Relaxed structures from a DFT study of atomic H adsorbed on Ni/Si-terminated NiSi(111)

They can include metastable forms and reference structures, such as a clean host or a free molecule. Learned potentials proposed many of the starting structures, and made any amorphous part.

A slab (HNi42Si48), relaxed in rev-vdW-DF2 with the first 51 atoms held:
91
Lattice="12.2077 0 0 -3.6401 9.4845 0 0 0 22.5" pbc="T T F"
Si 10.925 0.632 6
Si 5.643 3.794 6
Si 0.36 6.955 6
Ni 10.224 2.833 6.214
Ni 4.942 5.995 6.214
Ni -0.341 9.156 6.214
Si 5.426 0.475 6.349
Si 0.144 3.637 6.349
Si 7.069 6.798 6.349
Si 1.746 1.488 6.425
Si 8.671 4.65 6.425
Si 3.389 7.811 6.425
Ni 3.874 2.291 6.56
Ni -1.409 5.453 6.56
Ni 5.516 8.614 6.56
Si 8.455 1.331 6.774
Si 3.172 4.492 6.774
Si -2.11 7.654 6.774
Ni 6.365 2.25 7.511
Ni 1.083 5.412 7.511
Ni 8.008 8.573 7.511
Ni -0.119 1.743 7.78
Ni 6.806 4.905 7.78
Ni 1.523 8.066 7.78
Si 9.998 2.662 8.517
Si 4.716 5.824 8.517
Si -0.567 8.985 8.517
Ni 2.372 1.702 8.731
Ni 9.297 4.863 8.731
Ni 4.015 8.025 8.731
Si 6.102 0.357 8.942
Si 4.499 2.505 8.866
Si 0.82 3.518 8.942
Si -0.783 5.667 8.866
Si 7.745 6.68 8.942
Si 6.142 8.828 8.866
Ni 8.229 1.16 9.077
Ni 2.947 4.321 9.077
Ni -2.336 7.483 9.077
Si 0.603 0.2 9.291
Si 7.528 3.361 9.291
Si 2.246 6.522 9.291
Ni 10.721 1.119 10.028
Ni 5.438 4.28 10.028
Ni 0.156 7.441 10.028
Ni 4.236 0.612 10.297
Ni -1.046 3.773 10.297
Ni 5.879 6.934 10.297
Si 2.147 1.531 11.033
Si 9.072 4.692 11.033
Si 3.789 7.854 11.033
Ni 6.722 0.554 11.232
Ni 1.441 3.72 11.227
Ni 8.347 6.888 11.265
Si 8.858 1.351 11.41
Si 3.581 4.51 11.428
Si -1.71 7.66 11.418
Si 5.168 2.367 11.482
Si -0.115 5.528 11.501
Si 6.809 8.704 11.459
Ni 0.38 0.005 11.575
Ni 7.304 3.168 11.573
Ni 2.028 6.328 11.578
Si -0.313 2.227 11.791
Si 6.607 5.378 11.765
Si 1.321 8.544 11.798
Ni 9.772 3.138 12.54
Ni -0.801 9.457 12.54
Ni 4.481 6.3 12.592
Ni 4.928 8.946 12.826
Ni 3.285 2.607 12.856
Ni -2.013 5.779 12.87
Si 6.558 0.262 13.636
Si 1.277 3.456 13.634
Ni 5.735 2.502 13.703
Ni 0.442 5.689 13.724
Si 8.145 6.603 13.668
Ni 7.363 8.841 13.675
Si 0.926 0.031 13.93
Si 7.869 3.18 13.93
Ni 6.432 4.992 13.932
Si 2.574 6.399 13.948
Si 9.513 1.223 14.016
Ni -0.491 1.862 13.981
Si 4.224 4.382 14.015
Si -1.076 7.562 14.033
Ni 1.125 8.19 13.991
Si 4.202 0.908 14.227
Si -1.081 4.068 14.234
Si 5.777 7.275 14.274
H 5.372 7.299 15.723

A slab (HNi42Si48), relaxed in rev-vdW-DF2 with the first 51 atoms held:
91
Lattice="12.2077 0 0 -3.6401 9.4845 0 0 0 22.5" pbc="T T F"
Si 10.925 0.632 6
Si 5.643 3.794 6
Si 0.36 6.955 6
Ni 10.224 2.833 6.214
Ni 4.942 5.995 6.214
Ni -0.341 9.156 6.214
Si 5.426 0.475 6.349
Si 0.144 3.637 6.349
Si 7.069 6.798 6.349
Si 1.746 1.488 6.425
Si 8.671 4.65 6.425
Si 3.389 7.811 6.425
Ni 3.874 2.291 6.56
Ni -1.409 5.453 6.56
Ni 5.516 8.614 6.56
Si 8.455 1.331 6.774
Si 3.172 4.492 6.774
Si -2.11 7.654 6.774
Ni 6.365 2.25 7.511
Ni 1.083 5.412 7.511
Ni 8.008 8.573 7.511
Ni -0.119 1.743 7.78
Ni 6.806 4.905 7.78
Ni 1.523 8.066 7.78
Si 9.998 2.662 8.517
Si 4.716 5.824 8.517
Si -0.567 8.985 8.517
Ni 2.372 1.702 8.731
Ni 9.297 4.863 8.731
Ni 4.015 8.025 8.731
Si 6.102 0.357 8.942
Si 4.499 2.505 8.866
Si 0.82 3.518 8.942
Si -0.783 5.667 8.866
Si 7.745 6.68 8.942
Si 6.142 8.828 8.866
Ni 8.229 1.16 9.077
Ni 2.947 4.321 9.077
Ni -2.336 7.483 9.077
Si 0.603 0.2 9.291
Si 7.528 3.361 9.291
Si 2.246 6.522 9.291
Ni 10.721 1.119 10.028
Ni 5.438 4.28 10.028
Ni 0.156 7.441 10.028
Ni 4.236 0.612 10.297
Ni -1.046 3.773 10.297
Ni 5.879 6.934 10.297
Si 2.147 1.531 11.033
Si 9.072 4.692 11.033
Si 3.789 7.854 11.033
Ni 6.73 0.56 11.197
Ni 1.441 3.722 11.237
Ni 8.368 6.879 11.23
Si 8.86 1.342 11.407
Si 3.578 4.499 11.412
Si -1.705 7.674 11.417
Si 5.169 2.365 11.491
Si -0.113 5.534 11.462
Si 6.809 8.691 11.486
Ni 0.376 0.006 11.569
Ni 7.301 3.163 11.58
Ni 2.026 6.354 11.608
Si -0.321 2.222 11.79
Si 6.607 5.386 11.794
Si 1.333 8.562 11.806
Ni 9.766 3.135 12.53
Ni 4.48 6.291 12.534
Ni -0.788 9.466 12.538
Ni -1.994 5.777 12.849
Ni 4.92 8.944 12.846
Ni 3.287 2.61 12.86
Si 6.584 0.392 13.578
Si 1.255 3.405 13.635
Si 8.192 6.606 13.634
Ni 5.712 2.55 13.731
Ni 0.412 5.646 13.681
Ni 7.361 8.84 13.714
Si 0.936 0.023 13.928
Si 7.865 3.218 13.938
Si 9.487 1.25 14.031
Ni -0.507 1.841 13.978
Si 4.232 4.392 14.046
Ni 6.43 5.033 13.987
Si 2.557 6.187 13.958
Si -1.055 7.562 14.03
Ni 1.178 8.159 14.018
Si 4.204 0.895 14.247
Si -1.102 4.046 14.229
Si 5.821 7.236 14.206
H 2.513 7.573 14.854

A slab (HNi42Si48), relaxed in rev-vdW-DF2 with the first 51 atoms held:
91
Lattice="12.2077 0 0 -3.6401 9.4845 0 0 0 22.5" pbc="T T F"
Si 10.925 0.632 6
Si 5.643 3.794 6
Si 0.36 6.955 6
Ni 10.224 2.833 6.214
Ni 4.942 5.995 6.214
Ni -0.341 9.156 6.214
Si 5.426 0.475 6.349
Si 0.144 3.637 6.349
Si 7.069 6.798 6.349
Si 1.746 1.488 6.425
Si 8.671 4.65 6.425
Si 3.389 7.811 6.425
Ni 3.874 2.291 6.56
Ni -1.409 5.453 6.56
Ni 5.516 8.614 6.56
Si 8.455 1.331 6.774
Si 3.172 4.492 6.774
Si -2.11 7.654 6.774
Ni 6.365 2.25 7.511
Ni 1.083 5.412 7.511
Ni 8.008 8.573 7.511
Ni -0.119 1.743 7.78
Ni 6.806 4.905 7.78
Ni 1.523 8.066 7.78
Si 9.998 2.662 8.517
Si 4.716 5.824 8.517
Si -0.567 8.985 8.517
Ni 2.372 1.702 8.731
Ni 9.297 4.863 8.731
Ni 4.015 8.025 8.731
Si 6.102 0.357 8.942
Si 4.499 2.505 8.866
Si 0.82 3.518 8.942
Si -0.783 5.667 8.866
Si 7.745 6.68 8.942
Si 6.142 8.828 8.866
Ni 8.229 1.16 9.077
Ni 2.947 4.321 9.077
Ni -2.336 7.483 9.077
Si 0.603 0.2 9.291
Si 7.528 3.361 9.291
Si 2.246 6.522 9.291
Ni 10.721 1.119 10.028
Ni 5.438 4.28 10.028
Ni 0.156 7.441 10.028
Ni 4.236 0.612 10.297
Ni -1.046 3.773 10.297
Ni 5.879 6.934 10.297
Si 2.147 1.531 11.033
Si 9.072 4.692 11.033
Si 3.789 7.854 11.033
Ni 6.725 0.559 11.212
Ni 1.451 3.724 11.203
Ni 8.358 6.877 11.235
Si 8.857 1.355 11.42
Si 3.585 4.515 11.411
Si -1.709 7.661 11.414
Si 5.174 2.363 11.501
Ni 7.302 3.158 11.537
Si -0.112 5.528 11.499
Si 6.81 8.695 11.461
Ni 0.39 0.009 11.572
Ni 2.021 6.331 11.573
Si -0.303 2.236 11.777
Si 6.587 5.379 11.805
Si 1.333 8.551 11.793
Ni -0.786 9.462 12.534
Ni 4.461 6.32 12.563
Ni 9.721 3.11 12.656
Ni 3.289 2.62 12.856
Ni -2.006 5.77 12.86
Ni 4.934 8.973 12.85
Si 6.567 0.317 13.627
Si 1.281 3.489 13.604
Si 8.179 6.602 13.632
Ni 5.741 2.567 13.732
Ni 0.42 5.705 13.732
Ni 7.403 8.851 13.668
Si 7.808 3.486 13.831
Si 0.962 0.034 13.946
Si 2.549 6.399 13.948
Ni -0.435 1.863 13.951
Si 4.161 4.417 14.032
Ni 6.321 5.142 14.019
Si -1.072 7.572 14.023
Ni 1.134 8.211 13.983
Si 9.583 1.168 14.112
Si 4.215 0.928 14.227
Si 5.822 7.335 14.224
Si -1.063 4.057 14.264
H 8.988 1.391 15.475
